Relaxed structures from a DFT study of the reaction O-Sn(NMe2)3* + OH → O-Sn(NMe2)2(OH)* + NMe2 (ligand's substitution by a radical; following O-H* + Sn(NMe2)4 → O-Sn(NMe2)3* + HNMe2; the grafted Sn is bonded to one O of the surface) on α-cristobalite SiO2(101) with 4.9 single silanols per nm²

They can include metastable forms and reference structures, such as a clean host or a free molecule. Learned potentials proposed many of the starting structures, and made any amorphous part.

A slab (C6H34N3O65Si32Sn, net moment 1 μB), relaxed in r2SCAN+rVV10 with the first 40 atoms held:
141
Lattice="12.8567 0 0 -2.0524 12.6918 0 0 0 25" pbc="T T F"
H 7.08 2.814 6
H 3.353 5.987 6
H -0.375 9.16 6
H 8.755 12.333 6
H 1.73 0.184 6.474
H 10.859 3.357 6.474
H 7.132 6.53 6.474
H 3.405 9.703 6.474
O 5.86 1.102 7.332
O 2.133 4.275 7.332
O 11.262 7.448 7.332
O 7.535 10.621 7.332
Si 6.589 2.542 7.355
Si 2.862 5.715 7.355
Si -0.866 8.888 7.355
Si 8.264 12.061 7.355
Si 2.254 0.295 7.843
O 9.267 0.518 7.774
Si 11.383 3.467 7.843
O 5.539 3.691 7.774
Si 7.656 6.64 7.843
O 1.812 6.864 7.774
Si 3.929 9.813 7.843
O 10.941 10.037 7.774
O 0 2.816 7.898
O 9.129 5.989 7.898
O 5.402 9.162 7.898
O 1.675 12.335 7.898
Si 5.232 0.017 8.345
O 2.383 1.84 8.29
Si 1.505 3.19 8.345
O 11.512 5.013 8.29
Si 10.634 6.363 8.345
O 7.785 8.186 8.29
Si 6.907 9.536 8.345
O 4.058 11.358 8.29
O 7.806 2.577 8.414
O 4.078 5.75 8.414
O 0.351 8.923 8.414
O 9.481 12.096 8.414
Si 10.778 11.238 8.84
Si 9.11 1.721 8.854
O 10.407 2.681 8.861
Si 5.377 4.889 8.853
O 6.679 5.846 8.863
Si 1.652 8.068 8.857
O 2.954 9.022 8.861
O -0.776 12.192 8.866
O 1.511 3.866 9.803
O 10.666 7.016 9.819
O 6.926 10.179 9.822
O 5.213 0.608 9.851
O 5.19 4.288 10.343
O 10.549 10.635 10.318
O 8.968 1.159 10.363
O 1.479 7.524 10.372
O 9.175 5.379 11.218
Si 9.971 6.787 11.248
Si 4.577 0.45 11.33
O 0.099 2.213 11.267
Si 0.86 3.645 11.252
O 5.409 8.589 11.255
Si 6.229 9.986 11.261
O 1.683 11.764 11.428
O 3.613 1.715 11.622
O -0.178 4.843 11.579
O 8.952 7.998 11.565
O 5.256 11.232 11.562
Si 11.046 10.859 11.835
Si 9.424 1.404 11.901
Si 5.656 4.552 11.873
Si 1.924 7.76 11.914
O 5.776 6.135 12.149
O -0.363 10.207 12.078
O 10.898 0.819 12.212
O 7.128 3.952 12.153
O 3.387 7.14 12.205
O -1.672 12.429 12.185
O 9.525 2.979 12.251
O 2.036 3.719 12.347
O 2.018 9.316 12.323
O 5.764 0.462 12.432
Si 12.466 1.143 12.385
Si 8.673 4.341 12.364
O 11.113 6.807 12.396
Si 4.948 7.502 12.37
O 7.391 9.963 12.39
Si 1.14 10.674 12.505
Si -0.406 5.958 12.731
Si 8.718 9.11 12.718
O 8.361 0.643 12.84
Si 3.328 2.829 12.771
O 0.851 6.966 12.843
O 9.976 10.122 12.813
Si 5.057 12.305 12.77
O 4.613 3.82 12.869
O 8.908 5.048 13.821
O -0.047 1.731 13.868
O 5.241 8.082 13.859
O 1.166 11.248 13.993
H 0.907 1.842 14.051
H 9.821 5.015 14.141
H 6.162 8.282 14.076
O 8.434 8.367 14.145
O 2.872 2.168 14.16
O -0.748 5.23 14.153
H 8.67 7.433 14.199
O 4.968 11.589 14.202
H -0.305 4.395 14.337
H 4.278 10.917 14.462
H -0.958 10.116 14.639
H -1.658 11.719 14.604
H 3.446 1.543 14.763
H 1.84 8.74 14.785
H 3.398 8.027 15.207
C -1.425 10.872 15.266
H 6.102 0.646 15.352
C 2.637 8.74 15.529
N 3.236 10.079 15.643
H 10.497 10.507 15.696
H 5.597 2.265 15.869
Sn 1.701 11.454 15.934
N 4.083 0.814 15.965
C 5.499 1.193 16.075
H 5.088 9.41 16.335
N -0.517 11.34 16.266
H 2.223 8.392 16.489
C 4.27 10.054 16.675
H 4.68 11.052 16.839
H 2.244 1.332 16.861
H 3.498 2.564 16.948
C 3.313 1.488 17.018
H 5.899 1.005 17.08
H 10.853 12.343 17.309
C -1.144 11.693 17.51
H 3.92 9.641 17.634
O 1.569 11.137 17.94
H 3.581 1.146 18.024
H -1.535 10.78 17.975
H -0.438 12.151 18.191
H 2.371 10.729 18.275

A slab (C6H34N3O65Si32Sn, net moment 1 μB), relaxed in r2SCAN+rVV10 with the first 40 atoms held:
141
Lattice="12.8567 0 0 -2.0524 12.6918 0 0 0 25" pbc="T T F"
H 7.08 2.814 6
H 3.353 5.987 6
H -0.375 9.16 6
H 8.755 12.333 6
H 1.73 0.184 6.474
H 10.859 3.357 6.474
H 7.132 6.53 6.474
H 3.405 9.703 6.474
O 5.86 1.102 7.332
O 2.133 4.275 7.332
O 11.262 7.448 7.332
O 7.535 10.621 7.332
Si 6.589 2.542 7.355
Si 2.862 5.715 7.355
Si -0.866 8.888 7.355
Si 8.264 12.061 7.355
Si 2.254 0.295 7.843
O 9.267 0.518 7.774
Si 11.383 3.467 7.843
O 5.539 3.691 7.774
Si 7.656 6.64 7.843
O 1.812 6.864 7.774
Si 3.929 9.813 7.843
O 10.941 10.037 7.774
O 0 2.816 7.898
O 9.129 5.989 7.898
O 5.402 9.162 7.898
O 1.675 12.335 7.898
Si 5.232 0.017 8.345
O 2.383 1.84 8.29
Si 1.505 3.19 8.345
O 11.512 5.013 8.29
Si 10.634 6.363 8.345
O 7.785 8.186 8.29
Si 6.907 9.536 8.345
O 4.058 11.358 8.29
O 7.806 2.577 8.414
O 4.078 5.75 8.414
O 0.351 8.923 8.414
O 9.481 12.096 8.414
Si 10.778 11.24 8.843
Si 9.109 1.721 8.855
O 10.407 2.68 8.862
Si 5.375 4.888 8.856
O 6.679 5.844 8.865
Si 1.651 8.066 8.854
O 2.954 9.019 8.863
O -0.775 12.192 8.866
O 5.232 0.644 9.837
O 1.514 3.873 9.797
O 10.672 7.002 9.825
O 6.932 10.164 9.832
O 5.174 4.295 10.348
O 10.551 10.659 10.332
O 8.96 1.158 10.362
O 1.46 7.498 10.357
O 0.119 2.172 11.223
Si 0.868 3.611 11.24
O 9.196 5.339 11.219
O 5.466 8.511 11.247
Si 4.592 0.4 11.304
Si 9.988 6.75 11.255
Si 6.256 9.927 11.276
O 1.733 11.686 11.262
O -0.181 4.791 11.592
O 8.97 7.959 11.583
O 5.261 11.143 11.615
O 3.587 1.614 11.671
Si 11.064 10.865 11.848
Si 9.416 1.373 11.904
Si 5.645 4.507 11.886
Si 1.925 7.715 11.893
O 7.128 3.913 12.123
O -0.341 10.209 12.06
O 10.902 0.798 12.189
O 5.762 6.078 12.228
O 3.389 7.092 12.155
O -1.664 12.424 12.245
O 9.514 2.943 12.286
O 2.054 3.68 12.321
O 2.023 9.27 12.3
O 5.769 0.388 12.415
Si 12.464 1.143 12.372
Si 8.665 4.31 12.362
O 11.132 6.77 12.403
Si 4.943 7.461 12.371
O 7.417 9.904 12.41
Si 1.189 10.661 12.402
Si -0.394 5.91 12.74
Si 8.76 9.072 12.738
O 8.367 0.583 12.833
Si 3.314 2.764 12.786
O 0.862 6.925 12.838
O 10.01 10.101 12.825
Si 5.057 12.246 12.796
O 4.622 3.728 12.869
O -0.077 1.818 13.827
O 8.87 5.038 13.815
O 5.166 8.091 13.85
O 1.328 11.358 13.823
H 0.878 1.935 14.016
H 6.038 8.436 14.069
O 2.792 2.169 14.184
H 9.773 5.001 14.16
O -0.721 5.192 14.169
H 8.617 7.38 14.19
O 8.555 8.343 14.183
H -0.359 4.309 14.304
O 4.966 11.578 14.251
H -0.708 8.966 14.416
H 4.267 10.935 14.55
H 3.224 1.467 14.82
H 2.046 8.585 14.791
H 10.375 11.312 14.881
H 5.724 0.635 15.231
C -0.955 9.284 15.44
H -1.372 12.617 15.385
H 3.566 8.048 15.493
H 10.838 9.101 15.598
N -0.618 10.675 15.577
C -1.71 11.604 15.6
C 2.707 8.702 15.652
N 3.167 10.096 15.756
Sn 1.501 11.305 15.833
H 5.195 2.201 15.868
N 3.762 0.671 16.024
C 5.164 1.118 16.032
H -0.347 8.69 16.126
H 2.179 8.37 16.558
H 10.682 11.583 16.596
H 4.922 9.58 16.763
C 4.054 10.23 16.917
H 5.663 0.905 16.985
H 4.42 11.255 16.995
H 1.993 0.961 17.145
H 3.082 2.346 17.078
C 3.046 1.255 17.159
O 1.078 10.797 17.75
H 3.571 9.949 17.859
H 3.476 0.966 18.125
H 0.399 11.335 18.166

A slab (C6H34N3O65Si32Sn, net moment 1 μB), relaxed in r2SCAN+rVV10 with the first 40 atoms held:
141
Lattice="12.8567 0 0 -2.0524 12.6918 0 0 0 25" pbc="T T F"
H 7.08 2.814 6
H 3.353 5.987 6
H -0.375 9.16 6
H 8.755 12.333 6
H 1.73 0.184 6.474
H 10.859 3.357 6.474
H 7.132 6.53 6.474
H 3.405 9.703 6.474
O 5.86 1.102 7.332
O 2.133 4.275 7.332
O 11.262 7.448 7.332
O 7.535 10.621 7.332
Si 6.589 2.542 7.355
Si 2.862 5.715 7.355
Si -0.866 8.888 7.355
Si 8.264 12.061 7.355
Si 2.254 0.295 7.843
O 9.267 0.518 7.774
Si 11.383 3.467 7.843
O 5.539 3.691 7.774
Si 7.656 6.64 7.843
O 1.812 6.864 7.774
Si 3.929 9.813 7.843
O 10.941 10.037 7.774
O 0 2.816 7.898
O 9.129 5.989 7.898
O 5.402 9.162 7.898
O 1.675 12.335 7.898
Si 5.232 0.017 8.345
O 2.383 1.84 8.29
Si 1.505 3.19 8.345
O 11.512 5.013 8.29
Si 10.634 6.363 8.345
O 7.785 8.186 8.29
Si 6.907 9.536 8.345
O 4.058 11.358 8.29
O 7.806 2.577 8.414
O 4.078 5.75 8.414
O 0.351 8.923 8.414
O 9.481 12.096 8.414
Si 10.779 11.24 8.844
Si 9.109 1.721 8.855
O 10.407 2.68 8.862
Si 5.375 4.888 8.856
O 6.679 5.844 8.865
Si 1.651 8.065 8.853
O 2.954 9.018 8.864
O -0.775 12.192 8.865
O 5.236 0.644 9.837
O 1.511 3.874 9.796
O 10.673 7.002 9.825
O 6.932 10.162 9.834
O 5.173 4.295 10.349
O 10.552 10.663 10.335
O 8.961 1.157 10.362
O 1.456 7.497 10.355
O 0.123 2.169 11.226
Si 0.869 3.61 11.24
O 9.195 5.337 11.217
O 5.462 8.507 11.243
Si 4.596 0.395 11.304
Si 9.988 6.747 11.254
Si 6.255 9.921 11.277
O 1.74 11.679 11.256
O -0.182 4.787 11.594
O 8.97 7.956 11.581
O 5.263 11.137 11.624
O 3.588 1.607 11.672
Si 9.42 1.372 11.903
Si 5.644 4.504 11.886
Si 1.922 7.709 11.891
Si 11.065 10.866 11.852
O 7.128 3.911 12.121
O 3.386 7.083 12.15
O -0.338 10.21 12.058
O 10.904 0.798 12.187
O 5.76 6.075 12.232
O 9.516 2.942 12.284
O 2.06 3.683 12.315
O 2.022 9.263 12.303
O -1.659 12.424 12.251
O 5.771 0.382 12.417
Si 12.466 1.141 12.377
Si 8.665 4.308 12.36
O 11.13 6.765 12.403
Si 4.939 7.457 12.367
O 7.412 9.889 12.416
Si 1.192 10.657 12.395
Si -0.397 5.906 12.741
Si 8.765 9.068 12.738
O 8.37 0.582 12.831
Si 3.313 2.761 12.782
O 0.861 6.92 12.839
O 10.008 10.103 12.823
Si 5.061 12.245 12.801
O 4.624 3.721 12.869
O -0.077 1.816 13.831
O 8.867 5.037 13.813
O 5.157 8.094 13.844
O 1.347 11.358 13.814
H 0.878 1.933 14.022
H 6.012 8.489 14.044
O 2.782 2.169 14.178
H 9.77 5.003 14.159
O -0.722 5.189 14.171
H 8.608 7.376 14.189
O 8.583 8.341 14.186
H -0.361 4.306 14.307
O 4.979 11.585 14.261
H 4.266 10.971 14.589
H -0.248 8.769 14.666
H 3.207 1.464 14.813
H 2.202 8.597 14.777
H 10.903 9.028 15.139
H 5.704 0.629 15.207
H 10.22 11.152 15.173
H -1.492 12.518 15.309
C -0.915 9.225 15.405
N -0.636 10.628 15.511
H 3.669 8.127 15.619
C 2.779 8.753 15.69
C -1.742 11.521 15.677
H 5.164 2.213 15.784
N 3.176 10.165 15.801
Sn 1.454 11.317 15.822
N 3.752 0.675 16.021
C 5.146 1.137 15.993
H -0.684 8.763 16.375
H 2.184 8.416 16.553
H 10.908 11.599 16.755
H 5.66 0.973 16.949
H 4.926 9.74 16.865
H 3.043 2.371 17.018
C 4.017 10.34 16.985
C 3.037 1.283 17.146
H 4.324 11.383 17.086
H 2 0.947 17.173
O 0.764 10.867 17.675
H 3.532 10.012 17.916
H 3.493 1.047 18.115
H 1.426 10.946 18.367

A slab (C4H28N2O65Si32Sn), relaxed in r2SCAN+rVV10 with the first 40 atoms held:
132
Lattice="12.8567 0 0 -2.0524 12.6918 0 0 0 25" pbc="T T F"
H 7.08 2.814 6
H 3.353 5.987 6
H -0.375 9.16 6
H 8.755 12.333 6
H 1.73 0.184 6.474
H 10.859 3.357 6.474
H 7.132 6.53 6.474
H 3.405 9.703 6.474
O 5.86 1.102 7.332
O 2.133 4.275 7.332
O 11.262 7.448 7.332
O 7.535 10.621 7.332
Si 6.589 2.542 7.355
Si 2.862 5.715 7.355
Si -0.866 8.888 7.355
Si 8.264 12.061 7.355
Si 2.254 0.295 7.843
O 9.267 0.518 7.774
Si 11.383 3.467 7.843
O 5.539 3.691 7.774
Si 7.656 6.64 7.843
O 1.812 6.864 7.774
Si 3.929 9.813 7.843
O 10.941 10.037 7.774
O 0 2.816 7.898
O 9.129 5.989 7.898
O 5.402 9.162 7.898
O 1.675 12.335 7.898
Si 5.232 0.017 8.345
O 2.383 1.84 8.29
Si 1.505 3.19 8.345
O 11.512 5.013 8.29
Si 10.634 6.363 8.345
O 7.785 8.186 8.29
Si 6.907 9.536 8.345
O 4.058 11.358 8.29
O 7.806 2.577 8.414
O 4.078 5.75 8.414
O 0.351 8.923 8.414
O 9.481 12.096 8.414
Si 5.378 4.891 8.849
Si 10.772 11.237 8.846
Si 9.109 1.72 8.852
O 10.408 2.679 8.863
O 6.68 5.848 8.864
Si 1.651 8.065 8.853
O 2.953 9.021 8.864
O -0.775 12.185 8.867
O 5.247 0.647 9.834
O 1.536 3.823 9.827
O 10.682 7.009 9.82
O 6.908 10.18 9.827
O 5.195 4.297 10.34
O 10.493 10.655 10.325
O 8.951 1.15 10.355
O 1.478 7.484 10.353
O 0.143 2.11 11.248
O 9.246 5.31 11.201
O 1.779 11.658 11.248
Si 4.609 0.386 11.294
Si 0.896 3.545 11.276
Si 10.019 6.731 11.256
O 5.51 8.503 11.269
Si 6.287 9.923 11.292
O -0.141 4.735 11.628
O 8.984 7.916 11.606
O 3.599 1.589 11.674
O 5.27 11.107 11.699
Si 11.065 10.802 11.828
Si 9.446 1.357 11.885
Si 5.701 4.506 11.864
Si 1.957 7.683 11.888
O -0.325 10.141 11.881
O 10.913 0.735 12.14
O 7.177 3.895 12.089
O 3.432 7.08 12.141
O 5.819 6.072 12.227
O 9.571 2.922 12.271
Si 8.717 4.287 12.346
O 2.048 9.243 12.295
Si 1.164 10.601 12.317
O -1.639 12.355 12.25
O 5.781 0.39 12.409
Si 12.473 1.062 12.375
O 2.055 3.579 12.399
O 11.177 6.742 12.388
Si 4.984 7.444 12.381
O 7.482 9.933 12.382
Si 8.777 9.044 12.75
O 8.384 0.6 12.832
Si 3.387 2.744 12.797
O 4.669 3.731 12.834
Si -0.36 5.881 12.751
O 0.913 6.877 12.833
O 10.071 10.013 12.839
Si 5.077 12.274 12.808
O -0.129 1.716 13.849
O 8.912 5.005 13.802
O 1.139 11.275 13.762
O 5.198 8.067 13.868
H 0.793 1.726 14.143
H 6.114 8.206 14.145
H 9.807 4.952 14.164
O -0.702 5.19 14.188
O 8.434 8.318 14.169
O 3.056 2.133 14.257
H 8.691 7.392 14.25
O 4.926 11.72 14.321
H -0.307 4.33 14.364
H 4.375 10.939 14.559
H 3.773 1.684 14.763
H 1.896 8.704 14.85
H 5.665 0.472 15.27
H -1.526 11.912 15.285
H 3.403 8.056 15.489
H -0.945 10.274 15.631
Sn 1.758 11.58 15.586
O 4.784 0.611 15.652
C 2.591 8.759 15.688
N 3.152 10.111 15.801
C -1.124 11.257 16.071
H 1.562 1.153 16.588
H 2.07 8.445 16.602
N 0.09 11.779 16.696
H 4.882 9.537 16.819
H 10.961 11.143 16.84
C 4.038 10.219 16.962
H 4.437 11.231 17.043
C 1.929 0.399 17.3
H 2.853 0.774 17.744
H 3.544 9.951 17.906
H 1.184 0.304 18.098

A slab (C4H28N2O65Si32Sn), relaxed in r2SCAN+rVV10 with the first 40 atoms held:
132
Lattice="12.8567 0 0 -2.0524 12.6918 0 0 0 25" pbc="T T F"
H 7.08 2.814 6
H 3.353 5.987 6
H -0.375 9.16 6
H 8.755 12.333 6
H 1.73 0.184 6.474
H 10.859 3.357 6.474
H 7.132 6.53 6.474
H 3.405 9.703 6.474
O 5.86 1.102 7.332
O 2.133 4.275 7.332
O 11.262 7.448 7.332
O 7.535 10.621 7.332
Si 6.589 2.542 7.355
Si 2.862 5.715 7.355
Si -0.866 8.888 7.355
Si 8.264 12.061 7.355
Si 2.254 0.295 7.843
O 9.267 0.518 7.774
Si 11.383 3.467 7.843
O 5.539 3.691 7.774
Si 7.656 6.64 7.843
O 1.812 6.864 7.774
Si 3.929 9.813 7.843
O 10.941 10.037 7.774
O 0 2.816 7.898
O 9.129 5.989 7.898
O 5.402 9.162 7.898
O 1.675 12.335 7.898
Si 5.232 0.017 8.345
O 2.383 1.84 8.29
Si 1.505 3.19 8.345
O 11.512 5.013 8.29
Si 10.634 6.363 8.345
O 7.785 8.186 8.29
Si 6.907 9.536 8.345
O 4.058 11.358 8.29
O 7.806 2.577 8.414
O 4.078 5.75 8.414
O 0.351 8.923 8.414
O 9.481 12.096 8.414
Si 5.378 4.891 8.85
Si 10.773 11.237 8.847
Si 9.109 1.72 8.852
O 10.408 2.679 8.862
O 6.679 5.848 8.863
Si 1.652 8.065 8.854
O 2.953 9.022 8.864
O -0.774 12.185 8.867
O 5.241 0.639 9.837
O 1.537 3.83 9.823
O 10.681 7.01 9.819
O 6.909 10.184 9.825
O 5.196 4.293 10.339
O 10.496 10.659 10.328
O 8.951 1.15 10.355
O 1.483 7.487 10.356
O 0.146 2.114 11.238
O 9.238 5.319 11.202
Si 4.607 0.392 11.302
Si 0.893 3.552 11.27
Si 10.016 6.737 11.256
O 5.498 8.512 11.257
Si 6.281 9.929 11.287
O 1.774 11.666 11.284
O -0.149 4.738 11.619
O 8.985 7.927 11.602
O 3.601 1.602 11.672
O 5.267 11.118 11.69
Si 11.062 10.81 11.834
Si 9.447 1.362 11.884
Si 5.698 4.509 11.863
Si 1.956 7.685 11.894
O -0.329 10.147 11.894
O 10.915 0.744 12.139
O 7.174 3.898 12.096
O 5.821 6.078 12.21
O 3.433 7.087 12.155
O 9.569 2.928 12.264
Si 8.714 4.292 12.347
O 2.042 9.243 12.307
Si 1.158 10.601 12.345
O -1.64 12.363 12.255
O 5.787 0.408 12.411
Si 12.475 1.073 12.371
O 2.053 3.595 12.391
O 11.173 6.745 12.387
Si 4.988 7.45 12.375
O 7.473 9.936 12.38
Si -0.364 5.88 12.747
Si 8.771 9.052 12.747
O 8.387 0.604 12.833
Si 3.38 2.756 12.794
O 4.663 3.743 12.837
O 0.911 6.872 12.832
O 10.061 10.025 12.84
Si 5.079 12.281 12.803
O -0.127 1.745 13.837
O 8.916 5.007 13.803
O 1.126 11.253 13.801
O 5.23 8.073 13.857
H 0.796 1.756 14.133
H 6.152 8.2 14.122
O 3.032 2.144 14.249
H 9.814 4.958 14.158
O -0.709 5.181 14.18
O 8.422 8.322 14.163
H -0.332 4.309 14.341
H 8.693 7.4 14.251
O 4.92 11.717 14.312
H 4.412 10.904 14.534
H 3.718 1.639 14.744
H 1.96 8.594 14.891
H 5.597 0.461 15.251
H 3.504 7.977 15.473
O 4.715 0.556 15.642
Sn 1.8 11.472 15.627
C 2.687 8.664 15.701
N 3.225 10.027 15.793
H 0.856 0.176 15.902
H -1.264 10.356 15.882
H 2.208 8.339 16.635
C 1.501 0.122 16.791
H 2.166 0.986 16.797
H 4.992 9.484 16.766
C -0.66 10.402 16.8
H -0.077 9.482 16.876
C 4.143 10.156 16.928
N 0.214 11.572 16.866
H 4.53 11.174 16.99
H 0.853 0.19 17.672
H -1.349 10.427 17.651
H 3.68 9.891 17.887

A slab (C4H28N2O65Si32Sn), relaxed in r2SCAN+rVV10 with the first 40 atoms held:
132
Lattice="12.8567 0 0 -2.0524 12.6918 0 0 0 25" pbc="T T F"
H 7.08 2.814 6
H 3.353 5.987 6
H -0.375 9.16 6
H 8.755 12.333 6
H 1.73 0.184 6.474
H 10.859 3.357 6.474
H 7.132 6.53 6.474
H 3.405 9.703 6.474
O 5.86 1.102 7.332
O 2.133 4.275 7.332
O 11.262 7.448 7.332
O 7.535 10.621 7.332
Si 6.589 2.542 7.355
Si 2.862 5.715 7.355
Si -0.866 8.888 7.355
Si 8.264 12.061 7.355
Si 2.254 0.295 7.843
O 9.267 0.518 7.774
Si 11.383 3.467 7.843
O 5.539 3.691 7.774
Si 7.656 6.64 7.843
O 1.812 6.864 7.774
Si 3.929 9.813 7.843
O 10.941 10.037 7.774
O 0 2.816 7.898
O 9.129 5.989 7.898
O 5.402 9.162 7.898
O 1.675 12.335 7.898
Si 5.232 0.017 8.345
O 2.383 1.84 8.29
Si 1.505 3.19 8.345
O 11.512 5.013 8.29
Si 10.634 6.363 8.345
O 7.785 8.186 8.29
Si 6.907 9.536 8.345
O 4.058 11.358 8.29
O 7.806 2.577 8.414
O 4.078 5.75 8.414
O 0.351 8.923 8.414
O 9.481 12.096 8.414
Si 10.773 11.237 8.847
Si 9.109 1.72 8.851
O 10.408 2.679 8.863
Si 5.378 4.891 8.85
O 6.679 5.848 8.863
Si 1.652 8.065 8.855
O 2.953 9.022 8.864
O -0.774 12.185 8.867
O 5.241 0.637 9.838
O 1.538 3.828 9.824
O 10.68 7.01 9.82
O 6.911 10.182 9.825
O 5.197 4.294 10.34
O 10.496 10.661 10.328
O 8.949 1.148 10.353
O 1.481 7.493 10.359
O 0.148 2.111 11.239
O 9.235 5.319 11.203
Si 4.609 0.389 11.304
Si 0.895 3.549 11.271
Si 10.015 6.737 11.256
O 5.5 8.509 11.26
Si 6.282 9.927 11.286
O 1.777 11.662 11.286
O -0.148 4.734 11.619
O 8.985 7.926 11.604
O 3.602 1.597 11.675
O 5.267 11.117 11.682
Si 11.06 10.809 11.834
Si 9.447 1.361 11.88
Si 5.698 4.508 11.865
Si 1.954 7.685 11.897
O -0.33 10.148 11.895
O 10.915 0.74 12.131
O 7.174 3.897 12.099
O 5.818 6.076 12.217
O 3.431 7.087 12.152
O 9.571 2.927 12.26
Si 8.714 4.29 12.348
O 2.038 9.242 12.319
Si 1.156 10.601 12.346
O -1.64 12.361 12.26
O 5.788 0.402 12.412
Si 12.473 1.071 12.371
O 2.054 3.588 12.395
O 11.173 6.742 12.386
Si 4.986 7.449 12.378
O 7.472 9.937 12.381
Si -0.365 5.876 12.747
Si 8.769 9.052 12.749
O 8.389 0.603 12.83
Si 3.381 2.75 12.799
O 4.663 3.739 12.837
O 0.91 6.868 12.833
O 10.059 10.025 12.84
Si 5.083 12.277 12.798
O -0.137 1.741 13.839
O 8.92 5.001 13.805
O 1.117 11.262 13.8
O 5.221 8.074 13.861
H 0.781 1.74 14.148
H 6.142 8.199 14.128
H 9.82 4.955 14.156
O -0.713 5.176 14.179
O 8.414 8.325 14.164
O 3.039 2.135 14.253
H -0.33 4.307 14.343
H 8.703 7.41 14.265
O 4.937 11.709 14.306
H 4.422 10.902 14.534
H 3.737 1.644 14.747
H 1.97 8.612 14.917
H -1.098 11.974 15.117
H 5.636 0.461 15.212
H 3.495 7.991 15.544
O 4.758 0.568 15.609
Sn 1.808 11.487 15.604
C 2.681 8.691 15.74
N 3.233 10.05 15.81
C -1.031 12.129 16.194
H 1.008 0.519 16.395
H 10.93 11.694 16.65
H 2.175 8.396 16.669
N 0.15 11.466 16.732
H 5.018 9.523 16.76
C 4.165 10.188 16.931
H 4.543 11.209 16.991
H 3.719 9.914 17.897
C 0.307 11.664 18.164
H 2.441 0.031 18.452
H 1.194 11.142 18.53
H -0.561 11.244 18.685

A slab (C4H28N2O65Si32Sn), relaxed in r2SCAN+rVV10 with the first 40 atoms held:
132
Lattice="12.8567 0 0 -2.0524 12.6918 0 0 0 25" pbc="T T F"
H 7.08 2.814 6
H 3.353 5.987 6
H -0.375 9.16 6
H 8.755 12.333 6
H 1.73 0.184 6.474
H 10.859 3.357 6.474
H 7.132 6.53 6.474
H 3.405 9.703 6.474
O 5.86 1.102 7.332
O 2.133 4.275 7.332
O 11.262 7.448 7.332
O 7.535 10.621 7.332
Si 6.589 2.542 7.355
Si 2.862 5.715 7.355
Si -0.866 8.888 7.355
Si 8.264 12.061 7.355
Si 2.254 0.295 7.843
O 9.267 0.518 7.774
Si 11.383 3.467 7.843
O 5.539 3.691 7.774
Si 7.656 6.64 7.843
O 1.812 6.864 7.774
Si 3.929 9.813 7.843
O 10.941 10.037 7.774
O 0 2.816 7.898
O 9.129 5.989 7.898
O 5.402 9.162 7.898
O 1.675 12.335 7.898
Si 5.232 0.017 8.345
O 2.383 1.84 8.29
Si 1.505 3.19 8.345
O 11.512 5.013 8.29
Si 10.634 6.363 8.345
O 7.785 8.186 8.29
Si 6.907 9.536 8.345
O 4.058 11.358 8.29
O 7.806 2.577 8.414
O 4.078 5.75 8.414
O 0.351 8.923 8.414
O 9.481 12.096 8.414
Si 10.774 11.238 8.848
Si 9.109 1.721 8.852
O 10.407 2.68 8.862
Si 5.377 4.889 8.853
O 6.679 5.846 8.864
Si 1.652 8.066 8.855
O 2.954 9.021 8.863
O -0.774 12.187 8.866
O 5.239 0.639 9.84
O 1.524 3.851 9.81
O 10.672 7.007 9.822
O 6.922 10.176 9.824
O 5.186 4.292 10.343
O 10.52 10.663 10.336
O 8.952 1.152 10.355
O 1.478 7.505 10.364
O 0.126 2.146 11.233
O 9.201 5.347 11.219
Si 4.594 0.398 11.303
Si 0.874 3.584 11.253
Si 9.996 6.757 11.258
O 5.478 8.524 11.262
Si 6.265 9.94 11.275
O 1.745 11.678 11.27
O -0.169 4.772 11.596
O 8.978 7.962 11.591
O 5.257 11.149 11.619
O 3.592 1.612 11.671
Si 9.429 1.376 11.888
Si 5.671 4.512 11.873
Si 1.937 7.706 11.905
Si 11.049 10.843 11.852
O -0.345 10.183 11.982
O 7.148 3.908 12.118
O 10.901 0.775 12.162
O 5.789 6.083 12.212
O 3.411 7.108 12.175
O 9.543 2.946 12.258
O 2.024 9.264 12.327
O -1.658 12.4 12.253
O 5.759 0.386 12.429
Si 12.462 1.112 12.379
O 2.051 3.645 12.352
Si 8.687 4.307 12.358
O 11.148 6.762 12.395
Si 4.97 7.463 12.382
O 7.442 9.953 12.384
Si 1.16 10.635 12.367
Si -0.386 5.895 12.741
Si 8.749 9.079 12.743
O 8.361 0.615 12.825
Si 3.343 2.768 12.786
O 0.884 6.895 12.837
O 10.029 10.065 12.845
Si 5.07 12.266 12.781
O 4.64 3.742 12.852
O -0.118 1.795 13.834
O 8.895 5.009 13.821
O 1.207 11.333 13.808
O 5.224 8.079 13.865
H 0.815 1.821 14.106
H 6.147 8.231 14.112
O 2.907 2.168 14.216
H 9.799 4.969 14.163
O -0.721 5.171 14.164
H 8.682 7.418 14.242
O 8.403 8.337 14.155
H -0.368 4.284 14.295
O 4.976 11.62 14.254
H 4.418 10.844 14.492
H 3.467 1.561 14.792
H 2.011 8.607 14.892
H 6.174 0.806 15.365
H 3.522 7.973 15.538
C 2.718 8.688 15.721
Sn 1.82 11.444 15.653
N 3.296 10.038 15.767
H 5.513 2.339 15.96
N 4.178 0.73 16.057
C 5.545 1.257 16.129
H -0.443 10.537 16.148
H 2.201 8.418 16.65
H 5.057 9.458 16.726
O 0.214 10.986 16.689
C 4.238 10.168 16.883
H 4.669 11.17 16.9
H 2.342 0.84 17.1
H 6.005 1.082 17.11
H 3.291 2.338 17.057
C 3.35 1.25 17.155
H 3.786 9.95 17.859
H 3.769 1.016 18.141
